Relaxed structures from a DFT study of an N vacancy near the interface of Si3N4 on Si(001)

They can include metastable forms and reference structures, such as a clean host or a free molecule. Learned potentials proposed many of the starting structures, and made any amorphous part.

A periodic cell (H18N71Si163, charge +1), relaxed in r2SCAN:
252
Lattice="11.5491 0 0 0 11.5491 0 0.5542 0.4135 28.1478" pbc="T T T"
N 6.847 3.559 0.004
Si 6.579 8.983 0.074
N 6.58 10.672 0.133
H 0.112 6.049 0.175
N 4.029 3.954 0.396
N 4.166 0.324 0.54
Si 9.725 0.494 0.794
Si 9.977 4.576 0.939
Si 9.733 8.497 0.979
Si 2.464 3.514 1.101
Si 2.561 0.034 1.214
Si 5.623 3.834 1.188
Si 2.81 7.767 1.31
Si 5.642 11.467 1.396
Si 5.204 7.864 1.545
Si 9.984 2.4 2.212
Si 2.125 5.703 2.326
Si 9.786 6.402 2.35
Si 5.876 5.833 2.498
Si 9.628 10.239 2.48
Si 5.988 1.961 2.568
Si 2.165 9.688 2.55
Si 2.262 1.861 2.678
Si 5.699 9.722 2.916
Si 8.034 2.194 3.714
Si 0.185 6.074 3.696
Si 7.877 6.063 3.749
Si 0.204 2.17 3.788
Si 0.099 9.912 3.757
Si 3.958 5.792 3.88
Si 7.812 9.876 3.94
Si 4.136 1.959 4.042
Si 3.826 9.758 4.213
Si 0.174 4.128 5.112
Si 7.921 4.101 5.114
Si 0.159 7.948 5.134
Si 0.159 0.243 5.193
Si 7.882 0.294 5.217
Si 7.843 7.903 5.222
Si 4.034 3.948 5.299
Si 3.935 7.72 5.313
Si 3.988 0.147 5.483
Si 9.816 4.072 6.519
Si 9.795 7.874 6.546
Si 9.796 0.194 6.596
Si 2.05 4.043 6.567
Si 6.008 4.043 6.559
Si 5.921 7.848 6.591
Si 2.007 7.858 6.614
Si 2.001 0.214 6.69
Si 5.997 0.2 6.676
Si 9.792 2.16 7.919
Si 9.794 5.962 7.937
Si 2.02 2.161 7.99
Si 5.958 2.154 7.98
Si 2.034 5.942 7.964
Si 5.95 5.941 7.959
Si 2.049 9.777 7.979
Si 5.956 9.765 7.969
Si 9.787 9.78 7.95
Si 7.888 2.146 9.323
Si 3.988 2.152 9.298
Si 7.867 5.947 9.318
Si 11.689 5.935 9.345
Si 3.989 5.957 9.289
Si 7.865 9.743 9.344
Si 4.002 9.775 9.307
Si 11.665 2.152 9.354
Si 11.695 9.75 9.357
Si 3.993 0.181 10.602
Si 7.866 0.181 10.62
Si 11.689 0.178 10.638
Si 3.974 4.065 10.683
Si 7.856 4.059 10.723
Si 3.991 7.844 10.703
Si 7.848 7.817 10.745
Si 11.689 4.057 10.751
Si 11.698 7.819 10.755
Si 5.919 0.21 11.94
Si 2.079 0.195 11.969
Si 5.885 4.069 12.05
Si 9.774 11.667 11.989
Si 2.087 4.065 12.104
Si 9.77 4.053 12.105
Si 2.092 7.823 12.126
Si 5.892 7.819 12.107
Si 9.767 7.775 12.122
Si 9.782 2.048 13.303
Si 5.852 2.114 13.333
Si 2.036 9.842 13.342
Si 5.937 9.853 13.296
Si 2.124 2.09 13.372
Si 9.76 9.747 13.375
Si 2.111 5.916 13.603
Si 5.851 5.895 13.561
Si 9.771 5.898 13.603
Si 7.817 2.006 14.558
Si 11.716 1.991 14.626
Si 4.002 9.994 14.592
Si 7.822 9.733 14.698
Si 11.673 9.74 14.734
Si 4 2.163 14.825
Si 7.774 5.823 14.926
Si 11.735 5.885 14.992
Si 3.994 5.911 15.115
Si 4.057 8.191 15.995
Si 7.796 11.709 15.962
Si 11.617 11.68 16.045
Si 7.831 3.728 16.108
Si 11.723 3.762 16.133
Si 7.72 7.844 16.143
Si 3.977 0.24 16.156
Si 11.792 7.92 16.259
Si 3.974 3.796 16.59
H 9.577 9.722 17.174
Si 9.65 0.646 17.294
Si 9.782 3.13 17.277
Si 9.691 8.226 17.311
Si 2.286 8.579 17.434
Si 1.966 11.709 17.43
Si 5.975 11.686 17.442
Si 5.857 8.5 17.46
Si 6.133 3.234 17.695
Si 1.813 3.274 17.792
N 6.04 10.096 18.217
N 2.075 10.153 18.292
N 1.613 1.573 18.509
N 6.185 1.567 18.515
N 2.698 7.303 18.579
H 6.321 6.569 18.727
N 5.592 7.275 18.676
N 9.815 4.003 18.857
H 6.83 10.052 18.874
N 6.665 4.348 19.002
N 1.385 4.482 19.041
H 11.55 6.901 19.048
Si 4.131 6.805 19.411
N 11.077 9.803 19.426
Si 9.876 11.068 19.382
Si 1.34 7.098 19.636
Si 9.779 8.627 19.608
Si 8.262 4.041 19.666
Si 11.336 4.192 19.747
N 4.014 5.085 19.744
Si 1.182 10.032 19.801
Si 0.725 1.259 20.037
N 8.695 9.988 20.111
N 10.62 0.75 20.249
Si 6.429 1.716 20.25
Si 5.467 4.422 20.314
H 10.008 1.547 20.39
Si 2.472 4.678 20.499
N 7.899 2.567 20.584
N 11.944 2.813 20.613
N 1.509 8.586 20.558
N 1.546 11.43 20.816
N 5.256 2.857 20.912
H 6.202 8.815 20.889
H 4.023 10.199 20.877
N 1.89 6.222 20.993
N 9.298 7.699 21.011
N 8.459 4.972 21.126
N 4.176 7.487 21.106
N 10.991 5.014 21.269
N 5.981 0.548 21.48
N 5.981 5.519 21.557
Si 2.545 7.736 21.569
Si 8.361 9.167 21.619
H 7.006 5.527 21.663
Si 9.655 6.109 21.708
N 6.615 9.168 21.755
N 4.001 10.376 21.884
Si 11.239 3.415 22.019
Si 8.376 3.49 21.992
Si 4.914 1.769 22.187
Si 2.655 11.442 22.194
N 3.194 1.545 22.254
Si 4.894 6.529 22.26
Si 5.707 10.56 22.296
N 9.814 2.674 22.412
Si 2.468 3.106 22.543
H 11.594 8.784 22.498
H 11.029 11.554 22.787
N 11.33 7.979 23.057
N 2.454 8.119 23.145
N 0.851 3.015 23.159
N 8.971 9.504 23.242
N 9.359 6.376 23.435
N 8.024 3.781 23.696
N 5.474 1.977 23.808
N 4.389 6.115 23.821
N 2.123 10.86 23.803
N 10.909 11.502 23.799
N 8.237 0.913 23.854
Si 9.122 2.375 23.94
Si 1.131 7.451 23.937
Si 9.844 8.066 23.85
N 3.261 3.647 23.991
N 1.445 5.807 23.959
N 6.072 10.796 24.002
Si 9.249 11.057 24.181
H 0.725 5.235 24.405
Si 2.675 9.287 24.353
Si 6.615 0.851 24.455
Si 8.452 5.294 24.487
Si 2.936 5.252 24.552
H 4.361 7.876 24.582
Si 12.004 2.753 24.782
N 4.286 8.862 24.792
Si 0.82 11.561 24.758
Si 4.474 2.826 24.934
N 7.133 6.322 24.881
Si 5.595 5.662 24.994
N 10.313 2.489 25.081
N 1.411 8.437 25.341
Si 5.574 9.797 25.332
N 1.339 1.523 25.48
N 10.111 8.407 25.567
N 5.249 4.157 25.675
N 11.975 4.133 25.79
N 8.827 10.845 25.86
N 9.14 4.844 26.022
N 11.92 10.742 26.138
N 6.608 1.044 26.182
N 3.926 1.822 26.238
Si 10.366 3.717 26.248
N 2.87 5.304 26.308
N 6.99 8.858 26.292
Si 11.673 9.064 26.273
Si 8.831 9.238 26.37
N 5.247 6.509 26.531
Si 6.818 7.095 26.452
N 4.772 10.67 26.526
Si 2.319 1.77 26.905
Si 8.024 0.414 27.038
Si 5.044 0.735 26.969
Si 1.447 4.629 27.046
Si 4.463 5.05 26.991
H 4.03 10.157 26.982
H 10.444 3.269 27.636
Si 8.609 5.081 27.685
N 7.844 6.596 27.682
Si 12.016 11.119 27.818
N 9.062 1.375 27.875
N 2.055 3.246 27.874
H 2.997 8.349 28.021
N 11.614 9.288 28.029
N 2.058 11.941 27.962
H 7.731 3.001 28.1
N 11.981 5.494 28.138
H 8.417 7.326 28.097
N 8.854 9.023 28.076

A periodic cell (H18N71Si163, charge +1), relaxed in r2SCAN:
252
Lattice="11.5491 0 0 0 11.5491 0 0.5542 0.4135 28.1478" pbc="T T T"
N 6.856 3.541 0.045
N 11.397 5.013 0.041
Si 6.555 8.957 0.048
N 6.532 10.646 0.097
H 0.166 5.945 0.278
N 4.025 3.953 0.434
N 4.152 0.226 0.546
Si 9.718 0.456 0.815
Si 9.926 4.58 0.98
Si 9.719 8.48 0.963
Si 2.477 3.473 1.126
Si 5.621 3.816 1.215
Si 2.538 11.534 1.204
Si 2.808 7.736 1.317
Si 5.64 11.429 1.405
Si 5.202 7.843 1.546
Si 9.96 2.384 2.223
Si 2.124 5.679 2.342
Si 9.784 6.41 2.372
Si 5.878 5.82 2.51
Si 9.638 10.207 2.485
Si 5.975 1.932 2.574
Si 2.151 9.653 2.553
Si 2.253 1.814 2.682
Si 5.714 9.692 2.922
Si 8.023 2.172 3.723
Si 0.189 6.069 3.707
Si 0.196 2.159 3.788
Si 7.877 6.06 3.763
Si 0.102 9.893 3.77
Si 3.963 5.781 3.89
Si 7.822 9.86 3.949
Si 4.128 1.936 4.048
Si 3.831 9.75 4.204
Si 0.183 4.118 5.113
Si 7.928 4.09 5.115
Si 0.171 7.938 5.149
Si 0.164 0.234 5.196
Si 7.889 0.28 5.226
Si 7.854 7.896 5.237
Si 4.04 3.933 5.3
Si 3.943 7.717 5.313
Si 3.997 0.129 5.49
Si 9.826 4.067 6.518
Si 9.807 0.188 6.602
Si 2.062 4.04 6.568
Si 6.017 4.039 6.558
Si 5.929 7.849 6.596
Si 2.023 7.858 6.621
Si 9.808 7.869 6.556
Si 2.01 0.209 6.693
Si 6.007 0.193 6.683
Si 9.813 2.159 7.919
Si 9.813 5.957 7.939
Si 2.04 2.161 7.989
Si 5.978 2.154 7.98
Si 2.056 5.941 7.966
Si 5.967 5.94 7.958
Si 2.069 9.777 7.985
Si 5.973 9.764 7.978
Si 9.807 9.778 7.956
Si 4.01 2.161 9.298
Si 7.911 2.155 9.319
Si 11.712 5.939 9.343
Si 4.012 5.963 9.292
Si 7.888 5.954 9.315
Si 7.887 9.748 9.348
Si 4.023 9.782 9.315
Si 11.688 2.158 9.352
Si 11.717 9.753 9.36
Si 4.023 0.195 10.605
Si 7.899 0.193 10.615
Si 11.721 0.185 10.632
Si 4.004 4.074 10.686
Si 7.885 4.07 10.719
Si 11.72 4.066 10.748
Si 7.877 7.824 10.746
Si 4.02 7.851 10.707
Si 11.728 7.823 10.755
Si 5.957 0.231 11.934
Si 2.108 0.213 11.966
Si 5.921 4.084 12.048
Si 9.811 11.685 11.98
Si 2.117 4.082 12.103
Si 9.803 4.073 12.099
Si 2.123 7.834 12.129
Si 5.925 7.832 12.11
Si 9.8 7.788 12.121
Si 5.898 2.132 13.33
Si 9.827 2.069 13.291
Si 2.077 9.86 13.334
Si 5.981 9.876 13.286
Si 2.157 2.108 13.368
Si 9.804 9.768 13.362
Si 2.149 5.93 13.609
Si 5.892 5.908 13.565
Si 9.812 5.914 13.603
Si 7.872 2.027 14.549
Si 11.751 2.036 14.628
Si 4.047 10.022 14.578
Si 7.871 9.756 14.684
Si 11.715 9.779 14.723
Si 4.039 2.194 14.806
Si 7.82 5.839 14.928
Si 11.774 5.914 14.999
Si 4.039 5.923 15.12
Si 4.128 8.216 15.972
Si 7.855 11.73 15.951
Si 11.656 11.721 16.036
Si 4.021 0.277 16.136
Si 7.903 3.74 16.107
Si 7.784 7.872 16.13
Si 11.763 3.798 16.154
Si 11.846 7.966 16.245
Si 4.024 3.805 16.591
H 9.621 9.774 17.154
Si 9.7 0.674 17.302
Si 9.838 3.145 17.319
Si 9.747 8.282 17.303
Si 5.928 8.539 17.443
Si 2.359 8.642 17.394
Si 6.026 11.703 17.414
Si 2.006 11.771 17.413
Si 6.194 3.212 17.658
Si 1.867 3.309 17.801
N 6.079 10.129 18.193
N 2.125 10.212 18.253
N 1.655 1.618 18.516
N 6.25 1.552 18.499
N 2.775 7.4 18.558
H 6.402 6.638 18.735
N 5.694 7.368 18.705
N 9.865 3.952 18.932
H 11.601 7.095 18.942
H 6.823 10.085 18.9
N 6.698 4.305 18.972
N 1.442 4.499 19.051
N 4.098 5.111 19.425
Si 4.22 6.843 19.372
N 11.139 9.854 19.432
Si 9.944 11.127 19.407
Si 1.379 7.249 19.572
Si 9.833 8.676 19.607
Si 8.272 4.026 19.702
Si 11.413 4.214 19.816
Si 1.249 10.093 19.763
Si 0.811 1.329 20.073
N 8.765 10.043 20.123
Si 5.421 4.312 20.205
N 10.696 0.82 20.271
Si 6.365 1.691 20.253
H 10.082 1.615 20.414
Si 2.63 4.891 20.413
N 1.622 8.689 20.56
N 7.793 2.601 20.673
N 0.534 2.869 20.723
N 5.039 2.733 20.774
H 4.042 10.084 20.821
N 1.62 11.47 20.792
N 1.798 6.304 20.895
N 9.324 7.725 20.992
H 6.147 8.629 21.028
N 8.437 5.02 21.11
N 4.22 7.257 21.137
N 11.002 5.031 21.325
N 5.911 0.542 21.509
Si 2.622 7.731 21.534
H 6.599 5.808 21.591
Si 8.369 9.179 21.587
N 5.848 5.129 21.666
Si 9.637 6.12 21.703
N 6.645 9.19 21.722
N 4.005 10.241 21.83
Si 8.294 3.58 22.03
Si 11.275 3.449 22.083
Si 4.339 5.776 22.13
Si 4.844 1.782 22.206
Si 2.664 11.275 22.177
Si 5.698 10.522 22.265
H 11.608 8.684 22.448
N 9.788 2.787 22.456
N 3.168 1.348 22.552
H 10.974 11.594 22.74
N 11.308 7.924 23.048
N 2.431 7.972 23.141
N 8.967 9.5 23.229
N 0.728 2.905 23.331
N 9.299 6.384 23.436
Si 2.279 2.312 23.614
N 7.962 3.788 23.745
N 2.074 10.676 23.748
N 8.209 0.886 23.8
N 5.504 2.03 23.811
Si 9.82 8.053 23.833
N 10.88 11.5 23.754
Si 9.043 2.376 23.932
N 4.225 5.916 23.863
Si 1.091 7.341 23.921
N 1.333 5.682 24.044
N 6.026 10.785 23.98
H 4.471 7.885 24.224
Si 9.217 11.038 24.151
N 3.214 3.488 24.287
Si 2.672 9.13 24.345
Si 6.595 0.826 24.414
H 0.582 5.155 24.476
Si 8.378 5.317 24.493
Si 2.836 5.14 24.648
N 4.314 8.767 24.701
Si 0.798 11.412 24.66
Si 11.76 2.622 24.909
N 7.042 6.323 24.879
Si 5.495 5.666 24.989
Si 4.607 2.816 25.07
N 1.484 1.474 25.226
N 10.119 2.377 25.22
N 1.385 8.354 25.333
Si 5.555 9.742 25.281
N 10.097 8.388 25.553
N 5.295 4.171 25.789
N 8.825 10.826 25.838
N 11.865 3.95 25.946
N 9.088 4.881 26.03
N 11.911 10.725 26.102
N 6.601 0.988 26.155
Si 11.659 9.025 26.248
N 3.991 1.733 26.269
Si 10.209 3.678 26.337
N 6.977 8.844 26.275
N 2.798 5.274 26.396
Si 6.746 7.086 26.441
Si 8.815 9.216 26.351
N 5.158 6.543 26.537
N 4.727 10.57 26.489
Si 2.397 1.718 26.902
Si 5.075 0.606 26.986
Si 4.426 5.076 27.039
H 4.068 10.017 27.022
Si 8.018 11.925 27.02
Si 1.402 4.539 27.116
H 10.158 3.248 27.723
Si 8.565 5.108 27.707
N 7.76 6.596 27.691
Si 11.999 11.083 27.796
N 9.04 1.303 27.91
N 2.079 3.156 27.885
N 2.05 11.892 27.913
H 2.986 8.326 28.03
N 11.595 9.275 28
H 7.748 2.986 28.144
H 8.341 7.328 28.09
N 8.837 9.009 28.061

A periodic cell (H18N71Si163, charge +1), relaxed in HSE06:
252
Lattice="11.5491 0 0 0 11.5491 0 0.5542 0.4135 28.1478" pbc="T T T"
N 6.863 3.56 0.01
N 11.443 5.06 0.008
Si 6.582 8.976 0.059
N 6.577 10.663 0.129
H 0.102 6.039 0.161
N 4.044 3.962 0.399
N 4.17 0.32 0.538
Si 9.726 0.487 0.796
Si 9.987 4.568 0.942
Si 9.739 8.501 0.969
Si 2.483 3.515 1.102
Si 2.567 0.034 1.212
Si 5.636 3.837 1.188
Si 2.828 7.766 1.332
Si 5.644 11.46 1.392
Si 5.219 7.864 1.556
Si 9.989 2.393 2.212
Si 2.139 5.698 2.33
Si 9.8 6.401 2.346
Si 5.89 5.832 2.501
Si 9.639 10.237 2.479
Si 5.994 1.957 2.564
Si 2.181 9.691 2.559
Si 2.274 1.861 2.678
Si 5.708 9.723 2.92
Si 8.042 2.19 3.713
Si 0.198 6.072 3.695
Si 7.892 6.063 3.75
Si 0.213 2.17 3.786
Si 0.111 9.912 3.758
Si 3.972 5.792 3.881
Si 7.824 9.876 3.941
Si 4.147 1.959 4.043
Si 3.838 9.762 4.219
Si 0.184 4.127 5.111
Si 7.933 4.099 5.112
Si 0.172 7.947 5.133
Si 0.169 0.244 5.192
Si 7.894 0.294 5.218
Si 7.855 7.903 5.222
Si 4.045 3.948 5.3
Si 3.948 7.72 5.311
Si 4.001 0.15 5.487
Si 9.826 4.071 6.518
Si 9.808 7.873 6.545
Si 9.807 0.194 6.596
Si 2.061 4.043 6.566
Si 6.02 4.043 6.558
Si 5.933 7.848 6.59
Si 2.02 7.859 6.612
Si 2.011 0.216 6.691
Si 6.011 0.201 6.678
Si 9.803 2.159 7.92
Si 9.805 5.961 7.936
Si 9.799 9.78 7.949
Si 2.03 2.163 7.99
Si 5.971 2.156 7.981
Si 2.045 5.943 7.963
Si 5.962 5.941 7.958
Si 2.06 9.777 7.977
Si 5.968 9.766 7.969
Si 7.899 2.148 9.323
Si 4 2.153 9.297
Si 7.879 5.948 9.317
Si 11.7 5.936 9.344
Si 4.001 5.958 9.287
Si 7.876 9.743 9.344
Si 4.014 9.774 9.306
Si 11.676 2.153 9.354
Si 11.706 9.751 9.357
Si 4.004 0.182 10.601
Si 7.877 0.182 10.619
Si 11.7 0.178 10.637
Si 3.986 4.067 10.682
Si 7.868 4.061 10.723
Si 4.003 7.845 10.702
Si 7.859 7.818 10.745
Si 11.7 4.059 10.75
Si 11.709 7.82 10.754
Si 5.93 0.21 11.939
Si 2.09 0.195 11.966
Si 5.897 4.071 12.049
Si 9.785 11.668 11.988
Si 2.099 4.066 12.102
Si 9.782 4.056 12.104
Si 2.104 7.823 12.125
Si 5.903 7.819 12.108
Si 9.777 7.777 12.122
Si 5.863 2.114 13.331
Si 9.794 2.05 13.301
Si 2.047 9.843 13.339
Si 5.949 9.854 13.296
Si 2.135 2.09 13.368
Si 9.77 9.75 13.374
Si 2.122 5.916 13.602
Si 5.863 5.896 13.563
Si 9.781 5.9 13.603
Si 7.829 2.009 14.555
Si 11.727 1.995 14.623
Si 4.013 9.993 14.59
Si 7.832 9.735 14.7
Si 11.685 9.743 14.73
Si 4.01 2.16 14.821
Si 7.787 5.825 14.928
Si 11.746 5.887 14.991
Si 4.004 5.906 15.114
Si 4.065 8.189 15.992
Si 7.808 11.714 15.96
Si 11.631 11.683 16.039
Si 7.84 3.727 16.109
Si 11.731 3.763 16.131
Si 7.733 7.849 16.145
Si 3.99 0.24 16.154
Si 11.803 7.925 16.255
Si 3.983 3.792 16.584
H 9.595 9.745 17.163
Si 9.667 0.648 17.286
Si 9.791 3.127 17.277
Si 9.706 8.248 17.307
Si 2.295 8.584 17.431
Si 1.977 11.713 17.425
Si 5.988 11.69 17.44
Si 5.864 8.504 17.457
Si 6.141 3.227 17.696
Si 1.82 3.274 17.79
N 6.059 10.099 18.204
N 2.086 10.158 18.284
N 1.624 1.578 18.501
N 6.194 1.569 18.517
N 2.705 7.308 18.574
H 6.325 6.588 18.745
N 5.588 7.281 18.671
N 9.822 3.995 18.857
H 6.851 10.054 18.857
N 6.671 4.344 18.999
N 1.39 4.482 19.04
H 11.559 6.911 19.031
Si 4.133 6.807 19.412
N 11.097 9.803 19.415
Si 9.9 11.068 19.371
Si 1.349 7.102 19.626
Si 9.799 8.633 19.607
Si 8.268 4.04 19.666
Si 11.343 4.189 19.746
N 4.017 5.087 19.745
Si 1.199 10.036 19.792
Si 0.744 1.261 20.029
N 8.723 9.992 20.106
N 10.643 0.753 20.231
Si 6.432 1.729 20.252
Si 5.473 4.421 20.307
H 10.033 1.546 20.388
Si 2.473 4.681 20.495
N 7.901 2.578 20.591
N 0.411 2.814 20.614
N 1.52 8.588 20.55
N 1.566 11.434 20.806
N 5.257 2.862 20.913
H 6.22 8.835 20.887
H 4.032 10.197 20.89
N 1.894 6.226 20.985
N 9.315 7.708 21.01
N 8.468 4.979 21.121
N 4.181 7.485 21.107
N 10.995 5.012 21.266
N 5.988 0.562 21.483
N 5.985 5.52 21.546
Si 2.549 7.736 21.564
Si 8.379 9.178 21.613
H 7.005 5.526 21.666
Si 9.663 6.115 21.707
N 6.636 9.194 21.746
N 4.016 10.388 21.891
Si 11.248 3.416 22.017
Si 8.391 3.5 21.991
Si 4.92 1.775 22.191
Si 2.666 11.449 22.191
N 3.201 1.552 22.253
Si 4.881 6.506 22.251
Si 5.723 10.574 22.297
N 9.823 2.675 22.406
Si 2.474 3.111 22.541
H 11.606 8.752 22.475
H 11.031 11.569 22.795
N 11.339 7.965 23.054
N 2.46 8.123 23.14
N 0.859 3.026 23.16
N 8.989 9.515 23.235
N 9.356 6.387 23.43
N 8.044 3.788 23.692
N 5.481 1.977 23.812
N 4.397 6.114 23.82
Si 9.853 8.073 23.841
N 2.123 10.868 23.794
N 10.912 11.519 23.805
N 8.248 0.922 23.864
Si 9.136 2.381 23.937
Si 1.143 7.452 23.938
N 3.269 3.646 23.99
N 1.464 5.811 23.973
N 6.088 10.799 24.003
Si 9.257 11.063 24.185
Si 2.678 9.297 24.343
H 0.747 5.239 24.418
Si 6.625 0.854 24.459
Si 8.463 5.3 24.487
Si 2.952 5.247 24.561
H 4.368 7.893 24.557
Si 12.017 2.761 24.783
N 4.289 8.874 24.784
Si 0.826 11.57 24.755
Si 4.477 2.822 24.936
N 7.138 6.315 24.887
Si 5.598 5.664 24.996
N 10.327 2.508 25.076
N 1.415 8.451 25.33
Si 5.583 9.801 25.329
N 1.348 1.528 25.481
N 10.118 8.418 25.556
N 5.245 4.16 25.672
N 11.989 4.136 25.796
N 8.826 10.845 25.859
N 9.154 4.856 26.021
N 11.927 10.752 26.134
N 6.613 1.041 26.185
N 3.935 1.815 26.238
Si 10.379 3.728 26.248
N 2.879 5.303 26.316
N 6.996 8.856 26.293
Si 11.675 9.078 26.26
Si 8.837 9.239 26.366
N 5.253 6.507 26.528
Si 6.826 7.091 26.453
N 4.783 10.664 26.527
Si 2.33 1.768 26.908
Si 8.026 0.408 27.041
Si 5.052 0.728 26.97
Si 4.471 5.048 26.992
H 4.04 10.149 26.976
Si 1.461 4.62 27.055
H 10.437 3.262 27.635
Si 8.618 5.084 27.684
N 7.848 6.597 27.687
Si 12.018 11.122 27.815
N 9.062 1.363 27.882
N 2.076 3.243 27.878
H 3.014 8.349 28.044
N 11.614 9.298 28.016
N 2.059 11.943 27.965
H 7.747 3.004 28.107
H 8.423 7.329 28.09
N 8.858 9.019 28.069
